Relaxed point defects in Co2Si (Pnma)

Each is one defect in a periodic cell, named by the atoms that it adds and removes. Nearby atoms may have rearranged, and its site needn't be the most stable one. Unless it was free, the lattice is the bulk crystal's, which may come from another functional.

One interstitial H atom (Co32HSi16, net moment 23.9 μB), relaxed in r2SCAN with the lattice free:
49
Lattice="-4.8373 0 6.9999 0.028 0 14.0191 -9.6885 7.3983 6.9903" pbc="T T T"
Si -1.443 0.903 4.251
Co -5.03 2.771 5.456
Si -3.917 0.903 6.115
Co -1.595 0.903 6.586
Co -6.435 4.614 6.568
Si -5.82 2.759 7.745
H -3.154 0.903 7.769
Co -4.677 0.903 8.588
Co -7.086 4.612 8.956
Co -2.206 0.903 9.053
Si -8.227 2.763 9.767
Co -5.672 2.754 10.075
Co -10.523 6.451 10.065
Co -3.993 0.903 10.97
Co -8.849 4.598 10.958
Si -6.291 4.6 11.242
Si -1.412 0.903 11.294
Co -12.288 6.458 12.046
Co -7.437 2.746 12.056
Co -5.009 2.75 12.474
Co -9.86 6.454 12.464
Si -3.844 0.903 13.287
Si -8.706 4.597 13.29
Co -1.551 0.903 13.601
Co -6.421 4.59 13.578
Co -12.956 6.483 14.446
Co -8.105 2.721 14.455
Si -10.642 6.447 14.747
Si -5.791 2.757 14.756
Co -4.648 0.903 15.544
Co -9.497 4.595 15.568
Co -2.221 0.903 15.981
Co -7.072 4.592 15.966
Si -8.215 2.764 16.815
Si -13.066 6.441 16.805
Co -5.655 2.754 17.084
Co -10.506 6.45 17.074
Co -3.981 0.903 17.901
Co -8.835 4.606 17.968
Si -6.277 4.604 18.252
Co -7.419 2.756 19.082
Co -12.27 6.448 19.072
Co -9.853 6.433 19.466
Si -8.692 4.607 20.299
Co -8.077 2.755 21.465
Co -12.928 6.449 21.455
Si -10.643 6.445 21.754
Co -9.483 4.609 22.578
Si -13.05 6.441 23.777
